Relaxed structures from a DFT study of a free-standing (112) film of 2 cation layers cut from anatase (I41/amd) TiO2; bare

They can include metastable forms, forms that only their symmetry keeps from distorting, and reference structures, such as a clean host or a free molecule. Many lattices were held, and may come from another functional. Learned potentials proposed many of the starting structures, and made any amorphous part.

A film (8 O and 4 Ti atoms), relaxed in r2SCAN+rVV10:
12
Lattice="5.3382 0 0 0 5.4615 0 0 0 17.9" pbc="T T F"
O 2.39 2.632 7.004
O 1.605 5.363 7.004
Ti 1.506 1.403 8.008
Ti 2.49 4.134 8.009
O 5.071 1.555 8.559
O 4.262 4.286 8.559
O 2.402 0.469 9.341
O 1.593 3.2 9.341
Ti 4.175 0.621 9.892
Ti 5.159 3.352 9.892
O 4.274 2.123 10.896
O 5.06 4.854 10.896
